Relaxed point defects in WMo2Fe3Ge3 (P3m1)

Each is one defect in a periodic cell, named by the atoms that it adds and removes. Nearby atoms may have rearranged, and its site needn't be the most stable one. Unless it was free, the lattice is the bulk crystal's, which may come from another functional.

One W vacancy (Fe21Ge21Mo14W6, charge -2, atomic moments summing to 1.9 μB), loosely relaxed in r2SCAN:
62
Lattice="3.9485 0 -9.671 1.9742 10.2584 0 9.8712 3.4195 0" pbc="T T T"
W 5.927 3.391 -9.664
W 9.892 3.423 -9.669
W 11.842 6.812 -9.666
W 9.861 10.26 -9.67
Ge 3.952 2.287 -8.07
Ge 7.911 2.28 -8.065
Ge 5.917 5.69 -8.068
Ge 9.857 5.709 -8.066
Ge 7.884 9.132 -8.085
Ge 11.849 9.117 -8.077
Ge 13.834 12.544 -8.089
Fe 5.935 3.423 -7.253
Fe 9.867 3.423 -7.26
Fe 7.891 6.842 -7.261
Fe 11.84 6.845 -7.258
Fe 9.881 10.258 -7.254
Fe 13.823 10.254 -7.257
Fe 5.925 10.273 -7.244
Mo 7.895 4.561 -6.452
Mo 11.85 4.554 -6.476
Mo 5.918 7.992 -6.471
Mo 9.867 7.982 -6.45
Mo 7.895 11.39 -6.466
Mo 11.852 11.395 -6.453
Mo 3.95 4.554 -6.448
Ge 9.877 3.418 -4.853
Ge 5.926 3.41 -4.831
Ge 3.951 6.843 -4.833
Ge 7.892 6.847 -4.837
Ge 11.844 6.835 -4.833
Ge 5.92 10.257 -4.832
Ge 9.864 10.263 -4.829
Fe 1.973 1.14 -4.033
Fe 3.952 4.56 -4.028
Fe 7.903 4.563 -4.043
Fe 5.926 7.979 -4.02
Fe 9.873 7.976 -4.019
Fe 7.89 11.394 -4.021
Fe 11.847 11.397 -4.038
Mo 3.952 2.268 -3.228
Mo 5.923 5.699 -3.232
Mo 9.872 5.672 -3.232
Mo 3.937 9.125 -3.225
Mo 7.891 9.113 -3.221
Mo 11.844 9.113 -3.222
Mo 9.889 12.543 -3.222
Ge 1.98 1.14 -1.612
Ge 3.953 4.558 -1.601
Ge 7.902 4.563 -1.612
Ge 5.923 7.975 -1.606
Ge 9.87 7.957 -1.597
Ge 7.896 11.393 -1.605
Ge 11.85 11.414 -1.598
Fe 3.955 2.279 -0.802
Fe 1.972 5.687 -0.808
Fe 5.926 5.705 -0.805
Fe 9.884 5.679 -0.804
Fe 3.975 9.126 -0.82
Fe 7.903 9.105 -0.811
Fe 9.858 12.538 -0.826
W 3.926 6.856 -0.001
W 9.882 10.273 -0.004

One W vacancy (Fe21Ge21Mo14W6, charge -4, atomic moments summing to 1.9 μB), relaxed in r2SCAN:
62
Lattice="3.9485 0 -9.671 1.9742 10.2584 0 9.8712 3.4195 0" pbc="T T T"
Ge 3.951 2.207 -8.099
Ge 7.897 2.279 -8.068
Ge 5.921 5.7 -8.071
Ge 9.873 5.701 -8.065
Ge 11.848 9.12 -8.081
Ge 7.832 9.159 -8.102
Ge 13.884 12.574 -8.108
Fe 5.918 3.429 -7.26
Fe 9.868 3.413 -7.265
Fe 7.902 6.842 -7.263
Fe 11.852 6.847 -7.263
Fe 9.878 10.253 -7.262
Fe 13.819 10.26 -7.264
Fe 5.923 10.26 -7.079
Mo 3.948 4.545 -6.465
Mo 11.866 4.543 -6.459
Mo 7.894 4.557 -6.461
Mo 5.921 8.001 -6.456
Mo 9.866 7.983 -6.467
Mo 7.877 11.382 -6.455
Mo 11.855 11.399 -6.467
Ge 9.878 3.424 -4.853
Ge 5.921 3.405 -4.837
Ge 3.96 6.837 -4.841
Ge 7.901 6.845 -4.844
Ge 11.839 6.839 -4.841
Ge 5.916 10.253 -4.775
Ge 9.866 10.274 -4.841
Fe 1.968 1.148 -4.016
Fe 3.95 4.558 -4.027
Fe 7.898 4.565 -4.05
Fe 5.936 7.966 -4.009
Fe 9.875 7.998 -4.036
Fe 7.891 11.396 -4.009
Fe 11.852 11.398 -4.043
Mo 3.937 2.271 -3.215
Mo 7.91 2.285 -3.228
Mo 5.932 5.685 -3.23
Mo 9.87 5.688 -3.229
Mo 3.938 9.115 -3.215
Mo 7.898 9.115 -3.223
Mo 11.847 9.125 -3.229
Ge 1.949 1.122 -1.584
Ge 7.924 4.544 -1.597
Ge 3.953 4.559 -1.598
Ge 5.941 7.963 -1.606
Ge 9.875 7.997 -1.613
Ge 7.88 11.389 -1.606
Ge 11.846 11.428 -1.589
Fe 9.832 12.515 -0.853
Fe 3.944 2.279 -0.806
Fe 1.981 5.703 -0.814
Fe 5.933 5.691 -0.806
Fe 9.876 5.747 -0.844
Fe 3.997 9.089 -0.841
Fe 7.902 9.116 -0.812
W 1.959 3.398 -0.001
W 5.946 3.414 0
W 7.912 6.818 -0.004
W 3.942 6.852 -0.001
W 5.898 10.248 -0.001
W 9.882 10.28 -0.006

One W vacancy (Fe21Ge21Mo14W6, charge -1, atomic moments summing to 1 μB), loosely relaxed in r2SCAN:
62
Lattice="3.9485 0 -9.671 1.9742 10.2584 0 9.8712 3.4195 0" pbc="T T T"
W 5.925 3.374 -9.667
W 9.904 3.436 -9.663
W 11.839 6.812 -9.664
W 7.863 6.852 -9.662
W 9.854 10.268 -9.665
W 13.842 10.263 -9.665
Ge 3.955 2.283 -8.071
Ge 7.913 2.282 -8.066
Ge 5.918 5.68 -8.063
Ge 9.855 5.715 -8.062
Ge 7.896 9.127 -8.074
Ge 11.847 9.118 -8.074
Ge 13.815 12.53 -8.076
Fe 5.934 3.416 -7.253
Fe 9.867 3.428 -7.267
Fe 7.889 6.84 -7.257
Fe 11.839 6.846 -7.259
Fe 13.822 10.248 -7.258
Fe 5.917 10.256 -7.268
Fe 9.882 10.26 -7.252
Mo 7.895 4.559 -6.453
Mo 11.853 4.557 -6.481
Mo 5.918 7.981 -6.469
Mo 7.895 11.389 -6.47
Mo 11.847 11.396 -6.453
Mo 3.95 4.551 -6.447
Mo 9.867 7.98 -6.446
Ge 9.882 3.423 -4.862
Ge 5.926 3.409 -4.831
Ge 3.946 6.843 -4.835
Ge 11.848 6.833 -4.835
Ge 7.888 6.85 -4.832
Ge 5.932 10.262 -4.842
Ge 9.861 10.26 -4.827
Fe 1.981 1.141 -4.04
Fe 3.953 4.561 -4.029
Fe 7.902 4.562 -4.045
Fe 5.916 7.987 -4.012
Fe 9.873 7.973 -4.015
Fe 7.903 11.399 -4.002
Fe 11.843 11.401 -4.046
Mo 3.961 2.271 -3.227
Mo 7.933 2.296 -3.234
Mo 5.914 5.703 -3.234
Mo 9.874 5.666 -3.242
Mo 3.932 9.133 -3.236
Mo 7.892 9.12 -3.217
Mo 11.842 9.1 -3.228
Ge 1.99 1.145 -1.619
Ge 3.954 4.557 -1.6
Ge 7.876 4.575 -1.631
Ge 5.905 7.991 -1.595
Ge 9.862 7.952 -1.595
Ge 7.928 11.41 -1.591
Ge 11.846 11.372 -1.627
Fe 3.975 2.279 -0.802
Fe 1.966 5.675 -0.802
Fe 5.917 5.717 -0.8
Fe 9.87 5.659 -0.813
Fe 3.924 9.134 -0.812
Fe 7.901 9.121 -0.805
Fe 9.916 12.564 -0.811

One W vacancy (Fe21Ge21Mo14W6, charge -3, atomic moments summing to 2.9 μB), relaxed in r2SCAN:
62
Lattice="3.9485 0 -9.671 1.9742 10.2584 0 9.8712 3.4195 0" pbc="T T T"
Ge 3.95 2.263 -8.082
Ge 7.905 2.282 -8.071
Ge 5.92 5.691 -8.071
Ge 9.865 5.706 -8.069
Ge 7.878 9.132 -8.086
Ge 11.848 9.12 -8.078
Ge 13.839 12.547 -8.092
Fe 5.929 3.423 -7.252
Fe 9.867 3.422 -7.259
Fe 7.895 6.837 -7.256
Fe 11.842 6.846 -7.256
Fe 9.88 10.261 -7.255
Fe 13.821 10.254 -7.256
Fe 5.925 10.261 -7.222
Mo 3.948 4.55 -6.451
Mo 7.896 4.556 -6.452
Mo 11.853 4.553 -6.469
Mo 5.922 7.984 -6.467
Mo 9.868 7.982 -6.456
Mo 7.89 11.391 -6.464
Mo 11.853 11.398 -6.454
Ge 5.923 3.408 -4.83
Ge 9.878 3.423 -4.846
Ge 3.956 6.842 -4.834
Ge 7.901 6.844 -4.837
Ge 11.841 6.838 -4.833
Ge 5.917 10.254 -4.824
Ge 9.866 10.271 -4.834
Fe 1.975 1.143 -4.027
Fe 3.951 4.559 -4.029
Fe 7.899 4.563 -4.04
Fe 5.934 7.975 -4.022
Fe 9.875 7.993 -4.033
Fe 7.889 11.394 -4.022
Fe 11.85 11.401 -4.038
Mo 3.941 2.266 -3.222
Mo 7.91 2.284 -3.219
Mo 5.931 5.69 -3.229
Mo 9.871 5.684 -3.22
Mo 3.941 9.119 -3.215
Mo 7.894 9.117 -3.226
Mo 11.846 9.122 -3.224
Ge 1.952 1.123 -1.59
Ge 7.921 4.546 -1.597
Ge 3.953 4.558 -1.602
Ge 5.935 7.969 -1.609
Ge 9.871 7.989 -1.61
Ge 7.886 11.392 -1.608
Ge 11.846 11.425 -1.592
Fe 3.949 2.279 -0.81
Fe 1.98 5.698 -0.813
Fe 5.93 5.696 -0.808
Fe 9.876 5.73 -0.82
Fe 3.986 9.096 -0.82
Fe 7.9 9.116 -0.813
Fe 9.84 12.519 -0.829
W 1.968 3.398 -0.001
W 5.943 3.42 -0.001
W 3.937 6.847 -0.001
W 7.903 6.82 -0.002
W 5.906 10.254 -0.001
W 9.882 10.271 -0.005

One W vacancy (Fe21Ge21Mo14W6, charge -5, atomic moments summing to 0.9 μB), loosely relaxed in r2SCAN:
62
Lattice="3.9485 0 -9.671 1.9742 10.2584 0 9.8712 3.4195 0" pbc="T T T"
W 9.843 10.25 -9.667
Ge 3.955 2.186 -8.136
Ge 7.897 2.285 -8.069
Ge 5.921 5.702 -8.073
Ge 9.879 5.693 -8.072
Ge 7.845 9.146 -8.085
Ge 11.851 9.116 -8.081
Ge 13.908 12.585 -8.146
Fe 5.917 3.43 -7.254
Fe 9.876 3.408 -7.26
Fe 7.906 6.835 -7.264
Fe 11.858 6.839 -7.263
Fe 9.884 10.257 -7.262
Fe 13.82 10.263 -7.258
Fe 5.934 10.251 -7.081
Mo 3.95 4.539 -6.467
Mo 11.873 4.537 -6.46
Mo 7.897 4.55 -6.452
Mo 5.921 7.994 -6.457
Mo 9.873 7.98 -6.47
Mo 7.877 11.384 -6.457
Mo 11.867 11.404 -6.465
Ge 5.922 3.402 -4.833
Ge 9.874 3.428 -4.844
Ge 3.966 6.83 -4.837
Ge 7.902 6.84 -4.845
Ge 11.835 6.839 -4.839
Ge 5.91 10.247 -4.775
Ge 9.868 10.283 -4.844
Fe 1.968 1.145 -4.012
Fe 3.951 4.554 -4.026
Fe 7.892 4.566 -4.036
Fe 5.935 7.962 -4.007
Fe 9.871 8.009 -4.048
Fe 7.877 11.39 -4.019
Fe 11.859 11.4 -4.039
Mo 3.926 2.268 -3.215
Mo 5.947 5.675 -3.217
Mo 9.868 5.701 -3.213
Mo 3.937 9.113 -3.205
Mo 7.892 9.111 -3.228
Mo 11.853 9.136 -3.227
Mo 9.872 12.538 -3.211
Ge 1.917 1.131 -1.572
Ge 3.956 4.557 -1.597
Ge 5.935 7.959 -1.6
Ge 9.878 8.038 -1.627
Ge 7.846 11.372 -1.621
Ge 11.829 11.457 -1.574
Ge 7.992 4.507 -1.544
Fe 9.894 5.859 -0.874
Fe 9.746 12.45 -0.88
Fe 3.932 2.276 -0.808
Fe 1.992 5.72 -0.821
Fe 5.945 5.682 -0.812
Fe 3.986 9.102 -0.821
Fe 7.889 9.115 -0.814
W 1.955 3.414 -0.004
W 5.948 3.396 -0.011
W 3.95 6.844 -0.002
W 7.926 6.82 -0.014
W 9.869 10.284 -0.011

One W vacancy (Fe21Ge21Mo14W6, charge +1, atomic moments summing to 1 μB), loosely relaxed in r2SCAN:
62
Lattice="3.9485 0 -9.671 1.9742 10.2584 0 9.8712 3.4195 0" pbc="T T T"
W 5.93 3.37 -9.664
W 9.897 3.444 -9.66
W 7.855 6.84 -9.659
W 11.82 6.82 -9.66
W 9.861 10.276 -9.662
W 13.842 10.251 -9.661
Ge 7.92 2.287 -8.069
Ge 5.914 5.673 -8.061
Ge 9.845 5.716 -8.063
Ge 7.934 9.095 -8.057
Ge 11.842 9.119 -8.072
Ge 13.791 12.52 -8.057
Ge 3.94 2.332 -8.047
Fe 5.947 10.266 -7.385
Fe 5.939 3.415 -7.25
Fe 9.868 3.435 -7.265
Fe 7.883 6.832 -7.251
Fe 11.826 6.845 -7.253
Fe 13.821 10.245 -7.255
Fe 9.881 10.267 -7.25
Mo 5.945 1.149 -6.468
Mo 11.839 4.564 -6.495
Mo 5.916 7.964 -6.475
Mo 3.944 4.556 -6.435
Mo 7.894 4.557 -6.445
Mo 9.869 7.976 -6.436
Mo 11.845 11.391 -6.446
Ge 9.881 3.422 -4.86
Ge 5.93 10.262 -4.889
Ge 5.923 3.429 -4.828
Ge 3.941 6.845 -4.83
Ge 7.889 6.848 -4.826
Ge 11.847 6.829 -4.829
Ge 9.871 10.242 -4.824
Fe 1.992 1.134 -4.058
Fe 3.952 4.557 -4.029
Fe 7.905 4.563 -4.038
Fe 5.913 8.001 -4.03
Fe 9.872 7.964 -4.009
Fe 7.908 11.398 -4.035
Fe 11.843 11.401 -4.041
Mo 3.965 2.275 -3.236
Mo 7.927 2.292 -3.239
Mo 5.908 5.713 -3.228
Mo 9.873 5.658 -3.221
Mo 3.926 9.134 -3.233
Mo 7.893 9.116 -3.222
Mo 11.839 9.095 -3.221
Ge 1.995 1.142 -1.623
Ge 3.953 4.556 -1.603
Ge 7.86 4.591 -1.628
Ge 9.859 7.943 -1.588
Ge 5.894 8 -1.599
Ge 7.94 11.416 -1.6
Ge 11.856 11.351 -1.629
Fe 3.985 2.28 -0.808
Fe 9.866 5.634 -0.78
Fe 1.964 5.663 -0.798
Fe 5.909 5.724 -0.802
Fe 3.909 9.139 -0.786
Fe 7.897 9.126 -0.811
Fe 9.966 12.587 -0.796

One Mo vacancy (Fe21Ge21Mo13W7, charge -2, atomic moments summing to 1.9 μB), loosely relaxed in r2SCAN:
62
Lattice="3.9485 0 -9.671 1.9742 10.2584 0 9.8712 3.4195 0" pbc="T T T"
Ge 3.952 2.291 -8.084
Ge 7.894 2.278 -8.067
Ge 5.917 5.697 -8.066
Ge 9.87 5.697 -8.06
Ge 7.897 9.121 -8.064
Ge 11.841 9.128 -8.064
Ge 13.814 12.55 -8.063
Fe 5.923 3.421 -7.264
Fe 9.862 3.421 -7.252
Fe 7.895 6.842 -7.256
Fe 11.845 6.847 -7.267
Fe 5.926 10.269 -7.27
Fe 13.818 10.27 -7.258
Fe 9.865 10.264 -7.243
Mo 5.903 1.153 -6.447
Mo 3.946 4.545 -6.446
Mo 7.895 4.553 -6.45
Mo 11.859 4.572 -6.447
Mo 5.919 7.975 -6.447
Mo 9.869 7.981 -6.445
Mo 11.833 11.402 -6.444
Ge 5.924 3.42 -4.84
Ge 9.868 3.419 -4.836
Ge 3.941 6.847 -4.833
Ge 7.899 6.842 -4.829
Ge 11.858 6.838 -4.826
Ge 5.926 10.258 -4.846
Ge 9.853 10.268 -4.824
Fe 1.977 1.131 -4.047
Fe 3.964 4.568 -4.039
Fe 7.902 4.564 -4.03
Fe 5.923 7.981 -4.031
Fe 9.87 7.993 -4.029
Fe 7.878 11.418 -4.015
Fe 11.83 11.403 -4.036
Mo 7.877 2.291 -3.219
Mo 5.921 5.673 -3.224
Mo 9.896 5.7 -3.232
Mo 3.959 9.129 -3.229
Mo 7.87 9.126 -3.217
Mo 11.849 9.104 -3.233
Ge 1.992 1.149 -1.626
Ge 3.949 4.546 -1.616
Ge 7.91 4.571 -1.609
Ge 5.916 7.966 -1.607
Ge 9.863 7.989 -1.61
Ge 7.902 11.402 -1.601
Ge 11.847 11.399 -1.618
Fe 3.964 2.274 -0.796
Fe 1.97 5.704 -0.807
Fe 5.93 5.702 -0.799
Fe 9.873 5.704 -0.812
Fe 3.951 9.113 -0.805
Fe 7.891 9.114 -0.804
Fe 9.884 12.547 -0.803
W 0.009 0.004 -0.009
W 1.986 3.415 -0.03
W 5.924 3.419 -0.015
W 3.947 6.831 -0.002
W 7.895 6.839 -0.001
W 5.919 10.26 -0.019
W 9.87 10.26 -0.001

One Mo vacancy (Fe21Ge21Mo13W7, charge -4, atomic moments summing to 1.9 μB), loosely relaxed in r2SCAN:
62
Lattice="3.9485 0 -9.671 1.9742 10.2584 0 9.8712 3.4195 0" pbc="T T T"
W 9.858 3.415 -9.658
W 7.899 6.848 -9.669
W 11.854 6.827 -9.669
W 9.858 10.257 -9.663
W 13.82 10.256 -9.665
Ge 3.977 2.263 -8.054
Ge 5.925 5.72 -8.068
Ge 9.873 5.701 -8.052
Ge 11.862 9.105 -8.063
Ge 13.798 12.531 -8.063
Ge 7.868 2.263 -8.044
Ge 7.894 9.155 -8.046
Fe 9.861 3.42 -7.259
Fe 5.925 3.466 -7.29
Fe 7.902 6.85 -7.268
Fe 11.856 6.833 -7.259
Fe 5.876 10.237 -7.304
Fe 9.914 10.234 -7.285
Fe 13.823 10.258 -7.266
Mo 3.964 4.539 -6.452
Mo 11.867 4.555 -6.45
Mo 5.931 8.006 -6.455
Mo 7.88 4.537 -6.447
Mo 9.862 7.995 -6.449
Mo 11.816 11.387 -6.447
Ge 5.925 3.351 -4.863
Ge 3.951 6.843 -4.854
Ge 5.989 10.296 -4.877
Ge 9.806 10.301 -4.867
Ge 9.871 3.421 -4.839
Ge 7.894 6.843 -4.842
Ge 11.846 6.843 -4.837
Fe 1.973 1.135 -4.037
Fe 3.954 4.57 -4.033
Fe 7.892 4.573 -4.03
Fe 5.921 7.984 -4.033
Fe 9.876 7.985 -4.035
Fe 11.852 11.394 -4.031
Fe 7.898 11.402 -3.853
Mo 3.968 2.266 -3.242
Mo 5.922 5.688 -3.245
Mo 9.869 5.698 -3.244
Mo 3.958 9.121 -3.247
Mo 7.896 9.14 -3.236
Mo 11.84 9.124 -3.246
Mo 9.853 12.524 -3.234
Ge 1.98 1.145 -1.626
Ge 7.894 4.548 -1.609
Ge 3.943 4.56 -1.612
Ge 5.934 7.977 -1.612
Ge 9.873 7.986 -1.616
Ge 11.841 11.412 -1.613
Ge 7.891 11.394 -1.547
Fe 3.942 2.284 -0.795
Fe 1.978 5.713 -0.811
Fe 5.924 5.698 -0.803
Fe 9.871 5.704 -0.827
Fe 3.955 9.119 -0.82
Fe 7.907 9.106 -0.786
Fe 9.866 12.536 -0.787
W 0.011 0.007 -0.004
W 1.971 3.409 -0.005

One Mo vacancy (Fe21Ge21Mo13W7, charge -1, atomic moments summing to 1 μB), relaxed in r2SCAN:
62
Lattice="3.9485 0 -9.671 1.9742 10.2584 0 9.8712 3.4195 0" pbc="T T T"
W 7.895 6.837 -9.666
W 11.845 6.84 -9.668
W 13.818 10.26 -9.666
Ge 3.953 2.29 -8.084
Ge 7.895 2.282 -8.098
Ge 5.918 5.697 -8.063
Ge 9.873 5.699 -8.058
Ge 7.894 9.125 -8.061
Ge 11.838 9.129 -8.061
Ge 13.813 12.545 -8.06
Fe 5.93 3.418 -7.279
Fe 9.858 3.417 -7.266
Fe 7.897 6.844 -7.258
Fe 11.849 6.846 -7.261
Fe 5.922 10.27 -7.269
Fe 9.86 10.277 -7.254
Fe 13.817 10.263 -7.253
Mo 5.901 1.156 -6.452
Mo 7.901 4.553 -6.458
Mo 3.948 4.54 -6.436
Mo 11.866 4.572 -6.441
Mo 5.917 7.97 -6.445
Mo 9.867 7.986 -6.446
Mo 11.832 11.403 -6.448
Ge 5.935 3.421 -4.849
Ge 9.879 3.423 -4.842
Ge 3.939 6.832 -4.827
Ge 7.901 6.84 -4.833
Ge 11.851 6.839 -4.829
Ge 5.925 10.248 -4.848
Ge 9.845 10.274 -4.825
Fe 1.992 1.135 -4.024
Fe 3.966 4.539 -4.011
Fe 7.911 4.564 -4.032
Fe 5.921 7.971 -4.029
Fe 9.867 7.997 -4.032
Fe 7.865 11.424 -4.006
Fe 11.829 11.402 -4.038
Mo 7.881 2.297 -3.219
Mo 5.929 5.671 -3.222
Mo 9.899 5.703 -3.229
Mo 3.957 9.118 -3.228
Mo 7.863 9.125 -3.215
Mo 11.843 9.099 -3.228
Ge 1.977 1.137 -1.611
Ge 3.951 4.576 -1.591
Ge 7.916 4.574 -1.611
Ge 5.914 7.963 -1.607
Ge 9.854 7.992 -1.611
Ge 7.914 11.396 -1.592
Ge 11.846 11.398 -1.616
Fe 3.963 2.283 -0.851
Fe 1.963 5.702 -0.804
Fe 5.937 5.7 -0.796
Fe 9.873 5.709 -0.811
Fe 3.951 9.112 -0.801
Fe 7.886 9.115 -0.802
Fe 9.883 12.55 -0.803
W 0.006 0.003 -0.004
W 1.975 3.423 -0.041
W 5.935 3.425 -0.026
W 5.919 10.255 -0.03

One Mo vacancy (Fe21Ge21Mo13W7, charge -3, atomic moments summing to 2.9 μB), loosely relaxed in r2SCAN:
62
Lattice="3.9485 0 -9.671 1.9742 10.2584 0 9.8712 3.4195 0" pbc="T T T"
W 3.959 0.005 -9.666
W 5.922 3.408 -9.666
W 9.862 3.409 -9.664
W 7.897 6.845 -9.666
W 9.863 10.26 -9.661
W 13.816 10.259 -9.669
Ge 3.975 2.265 -8.055
Ge 5.922 5.714 -8.065
Ge 9.874 5.701 -8.057
Ge 11.856 9.11 -8.066
Ge 13.804 12.535 -8.065
Ge 7.87 2.262 -8.049
Ge 7.895 9.153 -8.05
Fe 9.864 3.422 -7.262
Fe 5.926 3.452 -7.267
Fe 7.901 6.846 -7.266
Fe 11.855 6.837 -7.261
Fe 5.89 10.244 -7.276
Fe 9.904 10.241 -7.265
Fe 13.821 10.26 -7.267
Mo 3.955 4.541 -6.452
Mo 5.931 7.997 -6.454
Mo 7.889 4.54 -6.449
Mo 11.864 4.56 -6.45
Mo 9.858 7.99 -6.449
Mo 11.825 11.393 -6.449
Ge 3.95 6.841 -4.851
Ge 5.942 10.27 -4.858
Ge 9.851 10.275 -4.85
Ge 5.925 3.402 -4.848
Ge 9.878 3.423 -4.842
Ge 7.892 6.833 -4.842
Ge 11.838 6.848 -4.84
Fe 1.971 1.144 -4.03
Fe 3.946 4.567 -4.027
Fe 7.903 4.565 -4.023
Fe 5.923 7.977 -4.025
Fe 9.868 7.979 -4.027
Fe 7.899 11.403 -3.993
Fe 11.854 11.402 -4.025
Mo 3.955 2.274 -3.25
Mo 5.923 5.691 -3.232
Mo 9.869 5.697 -3.235
Mo 3.954 9.119 -3.235
Mo 7.895 9.124 -3.247
Mo 11.843 9.122 -3.237
Mo 9.866 12.532 -3.244
Ge 1.98 1.144 -1.619
Ge 7.896 4.55 -1.602
Ge 3.945 4.559 -1.605
Ge 5.93 7.981 -1.605
Ge 9.874 7.985 -1.609
Ge 7.892 11.396 -1.594
Ge 11.84 11.409 -1.606
Fe 3.948 2.281 -0.805
Fe 1.978 5.71 -0.809
Fe 5.925 5.698 -0.804
Fe 9.874 5.701 -0.818
Fe 3.952 9.122 -0.816
Fe 7.905 9.114 -0.799
Fe 9.864 12.534 -0.8
W 7.904 6.831 0.001

One Mo vacancy (Fe21Ge21Mo13W7, charge -5, atomic moments summing to 0.9 μB), loosely relaxed in r2SCAN:
62
Lattice="3.9485 0 -9.671 1.9742 10.2584 0 9.8712 3.4195 0" pbc="T T T"
W 3.947 0.001 -9.658
W 5.918 3.426 -9.658
W 9.848 3.41 -9.657
W 11.867 6.817 -9.658
W 7.904 6.857 -9.67
W 9.858 10.256 -9.652
Ge 9.877 5.699 -8.051
Ge 5.927 5.76 -8.083
Ge 11.857 9.1 -8.057
Ge 13.767 12.516 -8.077
Ge 4.045 2.228 -8.001
Ge 7.833 2.27 -8.028
Ge 7.879 9.179 -8.034
Fe 9.849 3.417 -7.262
Fe 5.943 3.581 -7.319
Fe 11.867 6.824 -7.264
Fe 7.913 6.866 -7.275
Fe 5.797 10.174 -7.325
Fe 9.903 10.246 -7.265
Fe 13.809 10.259 -7.27
Mo 3.979 4.541 -6.464
Mo 11.872 4.539 -6.461
Mo 7.873 4.553 -6.455
Mo 5.92 8.012 -6.461
Mo 9.87 7.985 -6.449
Mo 11.815 11.389 -6.446
Ge 5.929 3.329 -4.9
Ge 3.954 6.838 -4.855
Ge 6.009 10.307 -4.909
Ge 9.871 3.427 -4.842
Ge 7.892 6.842 -4.845
Ge 11.853 6.835 -4.843
Ge 9.821 10.288 -4.85
Fe 1.979 1.131 -4.03
Fe 3.961 4.562 -4.032
Fe 7.891 4.572 -4.023
Fe 5.923 7.987 -4.028
Fe 9.878 7.977 -4.033
Fe 11.857 11.397 -4.032
Fe 7.909 11.393 -3.858
Mo 11.849 9.119 -3.251
Mo 3.974 2.26 -3.241
Mo 5.925 5.681 -3.248
Mo 9.87 5.691 -3.236
Mo 3.968 9.125 -3.247
Mo 7.895 9.135 -3.235
Mo 9.853 12.526 -3.236
Ge 1.976 1.15 -1.617
Ge 7.895 4.545 -1.604
Ge 3.941 4.56 -1.611
Ge 5.939 7.971 -1.609
Ge 9.875 7.98 -1.615
Ge 11.843 11.42 -1.616
Ge 7.885 11.389 -1.55
Fe 3.94 2.283 -0.79
Fe 1.975 5.725 -0.825
Fe 5.924 5.694 -0.8
Fe 9.868 5.703 -0.81
Fe 3.96 9.122 -0.816
Fe 7.907 9.102 -0.783
Fe 9.854 12.531 -0.798
W 9.865 10.254 0.001

One Mo vacancy (Fe21Ge21Mo13W7, charge +1, atomic moments summing to 1 μB), loosely relaxed in r2SCAN:
62
Lattice="3.9485 0 -9.671 1.9742 10.2584 0 9.8712 3.4195 0" pbc="T T T"
W 7.892 6.835 -9.663
W 11.841 6.84 -9.668
W 13.814 10.259 -9.662
Ge 3.958 2.286 -8.091
Ge 7.901 2.285 -8.107
Ge 5.92 5.692 -8.065
Ge 9.868 5.71 -8.063
Ge 7.888 9.126 -8.063
Ge 11.834 9.129 -8.06
Ge 13.816 12.526 -8.059
Fe 5.935 3.418 -7.284
Fe 9.88 3.424 -7.261
Fe 7.898 6.838 -7.257
Fe 11.85 6.843 -7.268
Fe 5.917 10.263 -7.27
Fe 9.859 10.282 -7.259
Fe 13.818 10.248 -7.239
Mo 5.899 1.159 -6.454
Mo 7.909 4.558 -6.457
Mo 11.87 4.572 -6.471
Mo 9.852 7.996 -6.452
Mo 3.947 4.524 -6.444
Mo 5.911 7.956 -6.444
Mo 11.837 11.4 -6.443
Ge 11.809 6.88 -4.86
Ge 5.937 10.213 -4.859
Ge 5.939 3.427 -4.85
Ge 9.921 3.448 -4.823
Ge 3.934 6.806 -4.819
Ge 7.898 6.841 -4.834
Ge 9.84 10.285 -4.826
Fe 2.094 1.209 -4.007
Fe 3.941 4.5 -4.004
Fe 7.93 4.566 -4.028
Fe 5.912 7.95 -4.02
Fe 9.857 8.009 -4.023
Fe 7.85 11.427 -4.007
Fe 11.846 11.414 -4.034
Mo 7.883 2.301 -3.219
Mo 5.926 5.651 -3.222
Mo 9.892 5.729 -3.213
Mo 3.971 9.108 -3.213
Mo 7.855 9.126 -3.213
Mo 11.818 9.103 -3.218
Ge 1.956 1.126 -1.589
Ge 3.94 4.597 -1.589
Ge 7.915 4.569 -1.606
Ge 5.917 7.956 -1.6
Ge 9.848 7.998 -1.601
Ge 7.919 11.384 -1.595
Ge 11.838 11.401 -1.611
Fe 3.969 2.288 -0.9
Fe 1.958 5.705 -0.807
Fe 5.935 5.693 -0.804
Fe 9.869 5.713 -0.815
Fe 3.951 9.106 -0.806
Fe 7.884 9.114 -0.803
Fe 9.877 12.547 -0.802
W 1.974 3.424 -0.045
W 5.93 3.423 -0.024
W 1.973 10.254 -0.001
W 5.917 10.253 -0.03
